Relaxed surfaces of GeCo5 (P4/mmm)

Miller indices refer to the conventional cell with roughly a = 3.6 Å, c = 10.7 Å. A slab's termination, or an adsorbate's site, needn't be the most stable one. Unless it was free, the lattice is the bulk crystal's, which may come from another functional.

A (113) slab (50 Co and 10 Ge atoms, net moment 88.2 μB), relaxed in r2SCAN:
60
Lattice="5.055 0 0 2.5275 13.0778 0 0 0 22.3441" pbc="T T F"
Ge 5.021 7.213 6.803
Ge 2.513 11.641 6.829
Co 2.486 7.294 7.029
Co 1.259 0.731 7.15
Co 3.786 0.734 7.149
Co 1.22 5.037 7.123
Co 3.768 5.023 7.104
Co 3.746 9.435 7.084
Co 6.311 9.433 7.108
Co 5.04 11.637 7.129
Co 2.537 2.849 7.155
Co 5.051 2.877 7.156
Co 2.53 1.398 9.101
Co 5.057 1.412 9.12
Co 1.271 3.521 9.071
Co 3.797 3.515 9.078
Ge 2.542 5.745 9.13
Co 5.062 5.777 9.113
Co 3.808 7.923 9.065
Co 6.304 7.926 9.085
Co 2.539 10.166 9.103
Co 3.767 12.359 9.137
Co 6.344 12.354 9.134
Ge 5.061 10.155 9.18
Co 1.263 2.065 11.127
Co 3.791 2.061 11.126
Co 2.534 4.292 11.178
Ge 5.059 4.27 11.16
Co 1.264 6.483 11.172
Co 3.791 6.483 11.172
Ge 2.524 8.696 11.184
Co 5.049 8.675 11.166
Co 3.791 10.906 11.218
Co 6.319 10.902 11.217
Co 2.527 13.022 11.172
Co 5.055 13.022 11.172
Co 1.238 0.612 13.21
Co 3.815 0.608 13.207
Ge 2.521 2.811 13.164
Co 5.044 2.801 13.241
Co 2.52 7.189 13.231
Ge 5.04 7.222 13.214
Co 2.526 11.555 13.224
Co 5.053 11.569 13.243
Co 1.278 5.04 13.259
Co 3.775 5.044 13.28
Co 6.311 9.445 13.274
Co 3.785 9.451 13.266
Co 2.542 1.33 15.215
Co 1.272 3.534 15.236
Co 3.815 7.943 15.24
Co 6.363 7.929 15.221
Co 2.531 10.09 15.188
Co 5.045 10.117 15.189
Co 3.797 12.233 15.195
Co 6.323 12.235 15.195
Co 3.837 3.532 15.26
Co 5.097 5.673 15.315
Ge 5.07 1.326 15.515
Ge 2.561 5.754 15.541

A (001) slab (10 Co and 2 Ge atoms, net moment 17.9 μB), relaxed in r2SCAN with the first 4 atoms held:
12
Lattice="3.5744 0 0 0 3.5744 0 0 0 22.8654" pbc="T T F"
Ge 0 0 10.644
Co 1.787 1.787 10.629
Co 1.787 0 12.454
Co 0 1.787 12.454
Ge 0 0 7
Co 1.787 1.787 7.084
Co 1.787 0 8.824
Co 0 1.787 8.824
Co 0 0 14.159
Co 1.787 1.787 14.174
Co 1.787 0 15.839
Co 0 1.787 15.839

A (112) slab (50 Co and 10 Ge atoms, net moment 88 μB), relaxed in r2SCAN with the first 24 atoms held:
60
Lattice="5.055 0 0 0 11.7935 0 0 0 25.025" pbc="T T F"
Co 1.264 8.002 10.435
Co 3.791 8.002 10.435
Ge 0 5.819 10.798
Co 2.527 5.832 10.805
Co 1.264 3.642 11.164
Co 3.791 3.642 11.164
Co 0 1.563 11.577
Co 2.527 1.563 11.577
Co 1.264 11.278 11.99
Co 3.791 11.278 11.99
Co 2.527 9.089 12.35
Ge 0 9.102 12.356
Co 1.264 6.918 12.719
Co 3.791 6.918 12.719
Co 0 4.748 13.088
Ge 2.527 4.735 13.082
Co 1.264 2.558 13.448
Co 3.791 2.558 13.448
Co 0 0.48 13.861
Co 2.527 0.48 13.861
Co 1.264 10.195 14.273
Co 3.791 10.195 14.273
Co 0 8.005 14.633
Ge 2.527 8.018 14.639
Co 0 3.562 7.23
Co 2.527 3.562 7.213
Co 1.28 1.525 7.518
Co 3.775 1.525 7.518
Ge 0 11.181 7.536
Co 2.527 11.225 7.879
Co 1.243 9.086 8.196
Co 3.812 9.086 8.196
Ge 2.527 6.907 8.305
Co 0 7.01 8.478
Co 1.263 4.816 8.859
Co 3.791 4.816 8.859
Co 0 2.656 9.327
Co 2.527 2.666 9.303
Co 1.238 0.551 9.71
Co 3.817 0.551 9.71
Co 0 10.191 10.036
Ge 2.527 10.182 10.127
Co 1.249 5.876 15.01
Co 3.806 5.876 15.01
Ge 0 3.676 15.318
Co 2.527 3.677 15.437
Co 1.296 1.509 15.698
Co 3.759 1.509 15.698
Co 2.527 11.143 16.14
Co 0 11.164 16.186
Co 1.269 9.07 16.49
Co 3.786 9.07 16.49
Co 2.527 6.907 16.915
Ge 0 7.025 17.155
Co 1.286 4.85 17.255
Co 3.769 4.85 17.255
Co 0 2.717 17.546
Co 1.255 0.645 17.784
Co 3.8 0.645 17.784
Ge 2.527 2.77 17.946

A (111) slab (50 Co and 10 Ge atoms, net moment 86.6 μB), relaxed in r2SCAN with the first 24 atoms held:
60
Lattice="5.055 0 0 2.5275 10.9509 0 0 0 26.2928" pbc="T T F"
Co 1.264 2.654 11.12
Co 3.791 2.654 11.12
Ge 2.527 8.016 11.093
Co 5.055 8.03 11.096
Co 2.527 0.587 11.928
Ge 5.055 0.601 11.932
Co 3.791 5.964 11.905
Co 6.319 5.964 11.905
Co 2.527 4.017 12.742
Co 5.055 4.017 12.742
Co 3.791 9.493 12.742
Co 6.319 9.493 12.742
Co 1.264 2.07 13.579
Co 3.791 2.07 13.579
Co 2.527 7.447 13.556
Ge 5.055 7.433 13.552
Ge 2.527 0.018 14.391
Co 5.055 0.004 14.388
Co 1.264 5.38 14.364
Co 3.791 5.38 14.364
Co 2.527 3.434 15.201
Co 5.055 3.434 15.201
Co 3.791 8.909 15.201
Co 6.319 8.909 15.201
Ge 5.055 1.658 7.078
Co 2.527 1.63 7.217
Co 3.775 10.585 7.938
Co 6.335 10.585 7.938
Co 2.527 5.117 8.052
Co 5.055 5.117 8.052
Ge 5.055 8.493 8.405
Co 2.527 8.629 8.574
Co 1.249 3.173 8.658
Co 3.806 3.173 8.658
Co 3.794 6.62 9.431
Co 6.316 6.62 9.431
Co 5.055 1.101 9.517
Ge 2.527 1.161 9.548
Co 2.527 4.607 10.284
Co 5.055 4.612 10.298
Co 3.809 10.005 10.282
Co 6.301 10.005 10.282
Co 1.249 1.474 16.011
Co 3.806 1.474 16.011
Ge 2.527 6.85 15.995
Co 5.055 6.865 16.047
Co 1.23 4.835 16.786
Co 3.825 4.835 16.786
Co 5.055 10.308 16.949
Ge 2.527 10.254 17.016
Co 5.055 2.872 17.613
Co 2.527 2.901 17.673
Co 3.823 8.284 17.652
Co 6.287 8.284 17.652
Co 1.286 0.97 18.273
Co 3.769 0.97 18.273
Co 2.527 6.31 18.397
Ge 5.055 6.487 18.755
Co 1.259 4.377 19.045
Co 3.796 4.377 19.045
